Relaxed structures: P41212 SiO2(001) on I4/mmm Ca4P2O(001)

4 cells of SiO2(001) on 5 of Ca4P2O(001), with [010] along [2-10]; the film is strained by +1.2% and +1.2% in the plane and −0.5% along its normal. The learned potential PET-MAD placed the film on the substrate, for up to three pairs of terminations. DFT then relaxed up to 6 Å on each side of the interface, with the rest of the substrate held and the rest of the film rigid, and the same atoms of each slab alone.

The interface (60 Ca, 103 O, 30 P and 44 Si atoms), relaxed in r2SCAN+rVV10:
237
Lattice="4.4829 8.9659 0 -8.9659 4.4829 0 0 0 53.76" pbc="T T F"
Ca 0.003 0.005 6.886
Ca -4.48 4.488 6.886
Ca 0.002 4.488 6.886
Ca -4.48 8.971 6.886
Ca 0.003 8.971 6.886
P -2.247 2.239 7.335
P -6.73 6.722 7.335
P -2.247 6.722 7.335
P 2.236 6.722 7.335
P -2.247 11.205 7.335
Ca -0.003 2.241 9.399
Ca -6.727 4.482 9.397
O -4.484 4.481 9.356
Ca -2.244 4.482 9.397
O -0.001 4.481 9.356
Ca 2.239 4.482 9.397
Ca -4.486 6.724 9.399
Ca -0.003 6.724 9.399
O -4.484 8.964 9.356
Ca -2.244 8.965 9.397
O -0.001 8.964 9.356
Ca 2.239 8.965 9.397
O 4.482 8.964 9.356
Ca -4.486 11.207 9.399
Ca -0.003 11.207 9.399
P -2.241 2.241 11.456
P -6.724 6.724 11.456
P -2.241 6.724 11.456
P 2.241 6.724 11.456
P -2.241 11.207 11.456
Ca 0 0 12.015
Ca -4.483 4.483 12.015
Ca 0 4.483 12.015
Ca -4.483 8.966 12.015
Ca 0 8.966 12.015
Ca -2.241 2.241 14.319
Ca -6.724 6.724 14.319
Ca -2.241 6.724 14.319
Ca 2.241 6.724 14.319
Ca -2.241 11.207 14.319
P 0 0 14.878
P -4.483 4.483 14.878
P 0 4.483 14.878
P -4.483 8.966 14.878
P 0 8.966 14.878
Ca -4.483 2.241 16.919
O -2.241 2.241 16.919
Ca 0 2.241 16.919
Ca -6.724 4.483 16.919
Ca -2.241 4.483 16.919
Ca 2.241 4.483 16.919
O -6.724 6.724 16.919
Ca -4.483 6.724 16.919
O -2.241 6.724 16.919
Ca 0 6.724 16.919
O 2.241 6.724 16.919
Ca -2.242 8.966 16.919
Ca 2.241 8.966 16.919
Ca -4.483 11.207 16.919
O -2.241 11.207 16.919
P 0 0 18.96
P -4.483 4.483 18.96
P 0 4.483 18.96
P -4.483 8.966 18.96
P 0 8.966 18.96
Ca -2.241 2.241 19.52
Ca -6.724 6.724 19.52
Ca -2.241 6.724 19.52
Ca 2.241 6.724 19.52
Ca -2.241 11.207 19.52
Ca 0 0 21.823
Ca -4.483 4.483 21.823
Ca 0 4.483 21.823
Ca -4.483 8.966 21.823
Ca 0 8.966 21.823
P -2.241 2.241 22.382
P -6.724 6.724 22.382
P -2.241 6.724 22.382
P 2.241 6.724 22.382
P -2.241 11.207 22.382
O -4.475 13.405 24.145
Ca -2.256 4.486 24.315
Ca -4.477 6.723 24.292
Ca -0.016 6.769 24.296
O -4.495 8.988 24.32
Ca -4.444 2.247 24.391
Ca -0.01 2.222 24.407
O -4.515 4.467 24.395
O 0.01 4.513 24.376
Ca -6.761 4.551 24.408
Ca -6.715 8.901 24.399
Ca -2.247 8.921 24.467
O 0.04 8.992 24.453
Ca 2.305 9.021 24.469
Ca -4.478 11.213 24.65
P -2.196 6.696 26.221
P -6.725 6.679 26.28
P -2.279 2.336 26.445
P 2.178 6.884 26.68
Ca -0.25 4.771 26.796
P -2.324 10.691 26.862
Ca -4.287 4.713 27.027
Ca 0.19 9.08 27.06
Ca -4.489 8.262 27.232
Ca 0.072 1.587 27.973
O -4.325 6.335 28.498
O 0.228 3.703 28.618
Si 2.304 7.198 28.863
Si -2.243 9.932 28.916
O -3.023 8.473 29.244
O -0.662 9.666 29.345
O 1.545 8.568 29.477
O -5.154 11.924 29.509
O 1.571 5.935 29.578
Si -3.373 6.878 29.634
Si 1.058 4.407 29.773
O -2.04 5.963 29.919
O -6.545 8.016 29.997
O -2.743 11.007 30.038
Si 0.397 9.164 30.485
Si -4.144 11.445 30.694
O 0.013 4.479 31.024
O -4.309 6.861 30.99
Si -1.53 4.968 31.114
O -2.514 3.695 31.232
Si -5.899 7.106 31.167
O -6.818 5.769 31.291
O -0.229 7.942 31.338
O -4.773 10.129 31.393
O 0.833 10.358 31.517
O -3.848 12.639 31.756
Si -3.236 2.762 32.344
Si -7.7 5.01 32.434
O -1.584 5.853 32.462
O -6.037 7.986 32.52
Si -0.987 7.339 32.636
Si -5.502 9.501 32.685
O 2.17 5.944 32.941
O -2.274 8.27 32.915
O 0.045 1.428 32.975
O -4.498 3.565 32.981
O -2.215 2.487 33.585
O -6.719 4.75 33.692
O 0.04 7.264 33.867
O -4.465 9.475 33.908
Si -0.754 2.145 34.208
Si -5.237 4.386 34.208
Si 1.488 6.628 34.208
Si -2.995 8.869 34.208
O 0.116 3.424 34.667
O -4.367 5.665 34.667
O 2.357 7.907 34.667
O -2.126 10.148 34.667
O -0.897 1.129 35.454
O -5.38 3.371 35.454
O 1.345 5.612 35.454
O -3.138 7.854 35.454
Si 0.842 4.149 35.912
Si -3.641 6.391 35.912
Si 3.084 8.632 35.912
Si -1.399 10.874 35.912
O -2.361 5.522 36.371
O -6.844 7.763 36.371
O -0.12 10.005 36.371
O -4.603 12.246 36.371
O -0.174 4.293 37.158
O -4.657 6.534 37.158
O 2.067 8.776 37.158
O -2.416 11.017 37.158
Si -1.636 4.797 37.618
Si -6.119 7.039 37.618
Si 0.605 9.28 37.618
Si -3.877 11.522 37.618
O -2.506 3.519 38.075
O -6.989 5.76 38.075
O -0.265 8.002 38.075
O -4.748 10.243 38.075
O -1.493 5.815 38.862
O -5.975 8.056 38.862
O 0.749 10.297 38.862
O -3.734 12.539 38.862
Si -3.231 2.794 39.321
Si -7.714 5.035 39.321
Si -0.989 7.277 39.321
Si -5.472 9.518 39.321
O -0.028 1.419 39.782
O -4.511 3.661 39.782
O 2.213 5.902 39.782
O -2.269 8.143 39.782
O -2.215 2.65 40.567
O -6.698 4.891 40.567
O 0.026 7.133 40.567
O -4.457 9.374 40.567
Si -0.754 2.145 41.027
Si -5.237 4.386 41.027
Si 1.488 6.628 41.027
Si -2.995 8.869 41.027
O 0.116 3.424 41.487
O -4.367 5.665 41.487
O 2.357 7.907 41.487
O -2.126 10.148 41.487
O -0.915 1.139 42.281
O -5.397 3.38 42.281
O 1.327 5.622 42.281
O -3.156 7.863 42.281
Si 0.824 4.156 42.737
Si -3.658 6.398 42.737
Si 3.066 8.639 42.737
Si -1.417 10.881 42.737
O -2.386 5.541 43.229
O -6.869 7.783 43.229
O -0.144 10.024 43.229
O -4.627 12.266 43.229
O -0.207 4.295 43.969
O -4.69 6.536 43.969
O 2.035 8.778 43.969
O -2.448 11.019 43.969
Si -1.645 4.834 44.47
Si -6.128 7.075 44.47
Si 0.597 9.317 44.47
Si -3.886 11.558 44.47
O -2.564 3.607 44.981
O -7.047 5.848 44.981
O -0.323 8.09 44.981
O -4.806 10.331 44.981
O -1.376 5.867 45.686
O -5.859 8.108 45.686
O 0.865 10.35 45.686
O -3.618 12.591 45.686
Si -2.378 2.359 45.985
Si -6.861 4.601 45.985
Si -0.136 6.842 45.985
Si -4.619 9.084 45.985
O -1.182 2.114 46.874
O -5.665 4.356 46.874
O 1.059 6.597 46.874
O -3.424 8.839 46.874

The strained slab of P41212 SiO2(001) alone (88 O and 44 Si atoms), relaxed in r2SCAN+rVV10:
132
Lattice="4.4829 8.9659 0 -8.9659 4.4829 0 0 0 33.6" pbc="T T F"
O 0.476 4.766 7.244
O -1.899 11.338 7.253
Si -1.278 11.357 8.633
Si 1.005 4.648 8.658
O -4.917 3.867 9.005
O -6.854 7.982 9.107
O -0.136 10.257 9.112
Si -4.138 5.167 9.237
O -2.568 5.291 9.16
O 1.831 6.088 9.188
O -4.809 12.035 9.211
Si 2.588 7.418 9.302
O -4.812 6.501 9.713
O 1.9 8.77 9.696
O -0.082 4.483 9.916
O -2.294 11.292 9.961
Si -6.223 7.149 10.288
Si 0.491 9.411 10.284
Si -1.556 4.791 10.373
Si -3.784 11.528 10.41
O -7.058 5.857 10.787
O -0.344 8.118 10.776
O -2.354 3.501 10.939
O -4.549 10.211 10.956
O -1.563 5.911 11.539
O -5.879 8.053 11.59
O 0.842 10.293 11.599
O -3.825 12.632 11.592
Si -7.721 5.096 12.043
Si -0.996 7.338 12.026
Si -3.182 2.784 12.12
Si -5.415 9.506 12.12
O -0.024 1.477 12.534
O -4.468 3.679 12.539
O 2.27 5.925 12.54
O -2.267 8.188 12.537
O 0.062 7.138 13.241
O -6.666 4.906 13.26
O -2.231 2.638 13.41
O -4.476 9.352 13.418
Si -0.738 2.164 13.789
Si -5.22 4.406 13.789
Si 1.504 6.647 13.789
Si -2.979 8.889 13.789
O 0.132 3.443 14.248
O -4.351 5.685 14.248
O 2.374 7.926 14.248
O -2.109 10.168 14.248
O -0.88 1.149 15.035
O -5.363 3.39 15.035
O 1.361 5.632 15.035
O -3.122 7.873 15.035
Si 0.859 4.169 15.493
Si -3.624 6.41 15.493
Si 3.1 8.652 15.493
Si -1.383 10.893 15.493
O -2.345 5.542 15.953
O -6.828 7.783 15.953
O -0.104 10.024 15.953
O -4.587 12.266 15.953
O -0.158 4.312 16.739
O -4.641 6.554 16.739
O 2.084 8.795 16.739
O -2.399 11.037 16.739
Si -1.62 4.817 17.199
Si -6.103 7.058 17.199
Si 0.622 9.3 17.199
Si -3.861 11.541 17.199
O -2.49 3.538 17.656
O -6.973 5.78 17.656
O -0.248 8.021 17.656
O -4.731 10.263 17.656
O -1.476 5.834 18.444
O -5.959 8.076 18.444
O 0.765 10.317 18.444
O -3.718 12.559 18.444
Si -3.214 2.813 18.902
Si -7.697 5.055 18.902
Si -0.973 7.296 18.902
Si -5.456 9.538 18.902
O -0.012 1.439 19.363
O -4.495 3.68 19.363
O 2.23 5.921 19.363
O -2.253 8.163 19.363
O -2.199 2.669 20.148
O -6.682 4.911 20.148
O 0.043 7.152 20.148
O -4.44 9.394 20.148
Si -0.738 2.164 20.609
Si -5.22 4.406 20.609
Si 1.504 6.647 20.609
Si -2.979 8.889 20.609
O 0.132 3.443 21.068
O -4.351 5.685 21.068
O 2.374 7.926 21.068
O -2.109 10.168 21.068
O -0.898 1.158 21.863
O -5.381 3.4 21.863
O 1.343 5.641 21.863
O -3.14 7.883 21.863
Si 0.841 4.176 22.319
Si -3.642 6.417 22.319
Si 3.082 8.659 22.319
Si -1.401 10.9 22.319
O -2.37 5.561 22.811
O -6.853 7.802 22.811
O -0.128 10.044 22.811
O -4.611 12.285 22.811
O -0.19 4.314 23.55
O -4.673 6.556 23.55
O 2.051 8.797 23.55
O -2.432 11.039 23.55
Si -1.629 4.853 24.051
Si -6.111 7.095 24.051
Si 0.613 9.336 24.051
Si -3.87 11.578 24.051
O -2.548 3.626 24.562
O -7.031 5.868 24.562
O -0.306 8.109 24.562
O -4.789 10.351 24.562
O -1.36 5.886 25.267
O -5.843 8.128 25.267
O 0.881 10.369 25.267
O -3.602 12.611 25.267
Si -2.361 2.379 25.566
Si -6.844 4.62 25.566
Si -0.12 6.862 25.566
Si -4.603 9.103 25.566
O -1.166 2.134 26.455
O -5.649 4.375 26.455
O 1.076 6.617 26.455
O -3.407 8.858 26.455

The interface (60 Ca, 103 O, 30 P and 44 Si atoms), relaxed in r2SCAN+rVV10:
237
Lattice="4.4829 8.9659 0 -8.9659 4.4829 0 0 0 53.76" pbc="T T F"
Ca 0.003 0.005 7.229
Ca -4.48 4.488 7.229
Ca 0.002 4.488 7.229
Ca -4.48 8.971 7.229
Ca 0.003 8.971 7.229
P -2.247 2.239 7.678
P -6.73 6.722 7.678
P -2.247 6.722 7.678
P 2.236 6.722 7.678
P -2.247 11.205 7.678
Ca -0.003 2.241 9.742
Ca -6.727 4.482 9.74
O -4.484 4.481 9.699
Ca -2.244 4.482 9.74
O -0.001 4.481 9.699
Ca 2.239 4.482 9.74
Ca -4.486 6.724 9.742
Ca -0.003 6.724 9.742
O -4.484 8.964 9.699
Ca -2.244 8.965 9.74
O -0.001 8.964 9.699
Ca 2.239 8.965 9.74
O 4.482 8.964 9.699
Ca -4.486 11.207 9.742
Ca -0.003 11.207 9.742
P -2.241 2.241 11.799
P -6.724 6.724 11.799
P -2.241 6.724 11.799
P 2.241 6.724 11.799
P -2.241 11.207 11.799
Ca 0 0 12.359
Ca -4.483 4.483 12.359
Ca 0 4.483 12.359
Ca -4.483 8.966 12.359
Ca 0 8.966 12.359
Ca -2.241 2.241 14.662
Ca -6.724 6.724 14.662
Ca -2.241 6.724 14.662
Ca 2.241 6.724 14.662
Ca -2.241 11.207 14.662
P 0 0 15.221
P -4.483 4.483 15.221
P 0 4.483 15.221
P -4.483 8.966 15.221
P 0 8.966 15.221
Ca -4.483 2.241 17.262
O -2.241 2.241 17.262
Ca 0 2.241 17.262
Ca -6.724 4.483 17.262
Ca -2.241 4.483 17.262
Ca 2.241 4.483 17.262
O -6.724 6.724 17.262
Ca -4.483 6.724 17.262
O -2.241 6.724 17.262
Ca 0 6.724 17.262
O 2.241 6.724 17.262
Ca -2.242 8.966 17.262
Ca 2.241 8.966 17.262
Ca -4.483 11.207 17.262
O -2.241 11.207 17.262
P 0 0 19.303
P -4.483 4.483 19.303
P 0 4.483 19.303
P -4.483 8.966 19.303
P 0 8.966 19.303
Ca -2.241 2.241 19.863
Ca -6.724 6.724 19.863
Ca -2.241 6.724 19.863
Ca 2.241 6.724 19.863
Ca -2.241 11.207 19.863
Ca 0 0 22.166
Ca -4.483 4.483 22.166
Ca 0 4.483 22.166
Ca -4.483 8.966 22.166
Ca 0 8.966 22.166
P -2.241 2.241 22.726
P -6.724 6.724 22.726
P -2.241 6.724 22.726
P 2.241 6.724 22.726
P -2.241 11.207 22.726
O -0.043 4.443 24.579
Ca 2.192 8.883 24.625
O -4.512 8.973 24.648
Ca -2.264 8.961 24.604
Ca -4.531 11.212 24.619
Ca 2.208 4.475 24.743
Ca -0.083 6.673 24.704
O -0.048 8.966 24.666
Ca -4.42 2.272 24.759
Ca -0.043 2.251 24.753
O -8.954 4.502 24.788
Ca -6.674 4.514 24.828
Ca -4.323 6.682 24.775
O -4.374 4.459 25.156
Ca -2 4.454 25.733
P 2.257 6.786 26.569
P -2.394 11.23 26.715
P -2.339 7.046 26.793
P -2.525 1.713 26.874
P -6.635 6.66 26.893
Ca -0.225 8.773 27.228
Ca -4.32 9.115 27.208
Ca 4.237 8.732 27.26
Ca -4.571 4.711 27.629
O -0.884 4.126 27.869
Ca 1.173 4.968 28.218
O -5.662 8.778 28.895
Si -2.405 11.727 28.87
Si -6.034 7.224 28.972
Si 1.909 10.206 28.978
O -5.822 3.873 29.183
Si -1.513 3.958 29.309
O 2.787 8.854 29.368
O -3.96 12.189 29.36
O -2.813 4.938 29.468
O 0.384 9.753 29.48
O -2.012 2.491 29.847
O -4.849 6.414 29.79
O -2.148 10.372 29.788
O -7.419 7.173 29.883
O -0.367 4.404 30.408
Si 3.87 8.211 30.412
Si -3.563 5.852 30.585
Si -0.768 10.152 30.593
Si 0.958 3.681 31.016
O -2.622 7.019 31.192
O -0.158 0.513 31.279
O 1.929 4.923 31.29
O -4.784 2.473 31.406
O 3.323 7.072 31.426
O -0.99 8.981 31.658
O -3.875 4.899 31.847
O 0.738 2.8 32.331
Si 2.802 5.802 32.311
Si -1.778 7.764 32.35
Si -4.064 3.422 32.462
Si 0.45 1.224 32.57
O -2.698 2.675 32.905
O -7.206 4.849 32.925
O -4.962 9.388 32.903
O -0.594 6.858 32.979
O 1.862 6.185 33.576
O -2.735 8.241 33.577
O -0.593 1.294 33.792
O -4.989 3.656 33.767
Si -1.721 2.396 34.162
Si -6.204 4.637 34.162
Si 0.52 6.879 34.162
Si -3.963 9.12 34.162
O -1.22 3.859 34.621
O -5.703 6.1 34.621
O 1.021 8.342 34.621
O -3.462 10.583 34.621
O -2.448 1.672 35.408
O -6.931 3.914 35.408
O -0.206 6.155 35.408
O -4.689 8.397 35.408
Si -1.075 4.875 35.866
Si -5.559 7.117 35.866
Si 1.166 9.358 35.866
Si -3.317 11.6 35.866
O -2.538 5.378 36.325
O -7.021 7.619 36.325
O -0.297 9.861 36.325
O -4.779 12.102 36.325
O -0.351 4.148 37.112
O -4.834 6.39 37.112
O 1.891 8.631 37.112
O -2.592 10.873 37.112
Si 0.93 3.282 37.572
Si -3.553 5.523 37.572
Si 3.171 7.764 37.572
Si -1.312 10.006 37.572
O 0.429 1.818 38.029
O -4.054 4.06 38.029
O 2.671 6.301 38.029
O -1.812 8.543 38.029
O 1.658 4.007 38.816
O -2.825 6.248 38.816
O 3.899 8.49 38.816
O -0.584 10.731 38.816
Si 0.284 0.804 39.275
Si -4.199 3.045 39.275
Si 2.526 5.287 39.275
Si -1.957 7.528 39.275
O -2.737 2.541 39.736
O -7.22 4.782 39.736
O -0.496 7.024 39.736
O -4.979 9.265 39.736
O -0.44 1.53 40.521
O -4.923 3.771 40.521
O 1.801 6.013 40.521
O -2.682 8.254 40.521
Si -1.721 2.396 40.981
Si -6.204 4.637 40.981
Si 0.52 6.879 40.981
Si -3.963 9.12 40.981
O -1.22 3.859 41.441
O -5.703 6.1 41.441
O 1.021 8.342 41.441
O -3.462 10.583 41.441
O -2.45 1.677 42.233
O -6.933 3.919 42.233
O -0.208 6.16 42.233
O -4.691 8.402 42.233
Si -1.071 4.872 42.686
Si -5.554 7.113 42.686
Si 1.17 9.355 42.686
Si -3.313 11.596 42.686
O -2.538 5.371 43.144
O -7.021 7.612 43.144
O -0.296 9.854 43.144
O -4.779 12.095 43.144
O -0.337 4.166 43.938
O -4.82 6.407 43.938
O 1.904 8.649 43.938
O -2.579 10.89 43.938
Si 0.941 3.308 44.402
Si -3.542 5.55 44.402
Si 3.183 7.791 44.402
Si -1.3 10.033 44.402
O 0.412 1.859 44.886
O -4.07 4.101 44.886
O 2.654 6.342 44.886
O -1.829 8.584 44.886
O 1.747 4.039 45.601
O -2.736 6.281 45.601
O 3.988 8.522 45.601
O -0.495 10.764 45.601
Si -3.747 2.809 45.779
Si -8.23 5.05 45.779
Si -1.506 7.292 45.779
Si -5.989 9.533 45.779
O -2.454 2.536 46.514
O -6.937 4.778 46.514
O -0.212 7.019 46.514
O -4.695 9.261 46.514

The strained slab of P41212 SiO2(001) alone (88 O and 44 Si atoms), relaxed in r2SCAN+rVV10:
132
Lattice="4.4829 8.9659 0 -8.9659 4.4829 0 0 0 33.6" pbc="T T F"
O -3.014 10.628 7.176
O -2.089 2.358 8.138
Si -3.44 10.592 8.631
O -4.262 9.091 9.028
O -4.496 11.692 9.242
Si -1.641 3.443 9.303
O -6.604 7.767 9.302
Si -5.04 7.815 9.318
Si 1.834 10.263 9.312
O -2.422 4.862 9.355
O 0.24 10.075 9.361
O -0.096 3.874 9.47
O 2.469 8.802 9.452
O -4.439 6.413 9.685
O -2.344 10.542 9.853
Si 3.434 7.793 10.281
Si 1.123 3.351 10.373
O -2.097 2.37 10.469
Si -3.11 5.816 10.453
Si -0.898 10.428 10.461
O -2.33 7.144 10.918
O 0.771 1.911 10.956
O 2.638 6.566 11.005
O -4.933 2.857 11.147
O 4.035 8.633 11.528
O 1.591 4.293 11.587
O -0.948 9.296 11.63
O -3.51 4.964 11.75
Si 0.355 0.901 12.148
Si 2.521 5.484 12.193
Si -1.673 7.968 12.158
Si -4.039 3.522 12.293
O -7.219 4.815 12.72
O -0.536 6.989 12.739
O -5.029 9.348 12.698
O -2.861 2.591 12.833
O -0.483 1.608 13.344
O -2.752 8.296 13.333
O 1.797 6.074 13.503
O -4.946 3.796 13.589
Si -1.737 2.434 13.958
Si -6.22 4.676 13.958
Si 0.505 6.917 13.958
Si -3.978 9.159 13.958
O -1.236 3.898 14.417
O -5.718 6.139 14.417
O 1.006 8.38 14.417
O -3.477 10.622 14.417
O -2.463 1.711 15.204
O -6.946 3.952 15.204
O -0.222 6.194 15.204
O -4.705 8.435 15.204
Si -1.091 4.914 15.662
Si -5.574 7.155 15.662
Si 1.151 9.397 15.662
Si -3.332 11.638 15.662
O -2.553 5.416 16.121
O -7.036 7.657 16.121
O -0.312 9.899 16.121
O -4.795 12.14 16.121
O -0.366 4.187 16.908
O -4.849 6.428 16.908
O 1.875 8.67 16.908
O -2.608 10.911 16.908
Si 0.914 3.32 17.368
Si -3.569 5.561 17.368
Si 3.156 7.803 17.368
Si -1.327 10.044 17.368
O 0.414 1.857 17.825
O -4.069 4.098 17.825
O 2.655 6.34 17.825
O -1.828 8.581 17.825
O 1.642 4.045 18.613
O -2.841 6.287 18.613
O 3.884 8.528 18.613
O -0.599 10.77 18.613
Si 0.269 0.842 19.071
Si -4.214 3.084 19.071
Si 2.51 5.325 19.071
Si -1.973 7.567 19.071
O -2.753 2.579 19.532
O -7.236 4.821 19.532
O -0.511 7.062 19.532
O -4.994 9.304 19.532
O -0.456 1.568 20.317
O -4.939 3.81 20.317
O 1.786 6.051 20.317
O -2.697 8.293 20.317
Si -1.737 2.434 20.777
Si -6.22 4.676 20.777
Si 0.505 6.917 20.777
Si -3.978 9.159 20.777
O -1.236 3.898 21.237
O -5.718 6.139 21.237
O 1.006 8.38 21.237
O -3.477 10.622 21.237
O -2.465 1.716 22.029
O -6.948 3.958 22.029
O -0.224 6.199 22.029
O -4.707 8.44 22.029
Si -1.087 4.91 22.482
Si -5.57 7.152 22.482
Si 1.155 9.393 22.482
Si -3.328 11.635 22.482
O -2.553 5.409 22.94
O -7.036 7.651 22.94
O -0.312 9.892 22.94
O -4.794 12.133 22.94
O -0.353 4.204 23.734
O -4.836 6.446 23.734
O 1.889 8.687 23.734
O -2.594 10.928 23.734
Si 0.926 3.347 24.198
Si -3.557 5.588 24.198
Si 3.167 7.83 24.198
Si -1.316 10.071 24.198
O 0.397 1.898 24.682
O -4.086 4.139 24.682
O 2.639 6.381 24.682
O -1.844 8.622 24.682
O 1.731 4.078 25.398
O -2.752 6.319 25.398
O 3.973 8.561 25.398
O -0.51 10.802 25.398
Si -3.763 2.847 25.575
Si -8.246 5.089 25.575
Si -1.521 7.33 25.575
Si -6.004 9.572 25.575
O -2.469 2.575 26.31
O -6.952 4.816 26.31
O -0.228 7.058 26.31
O -4.711 9.299 26.31
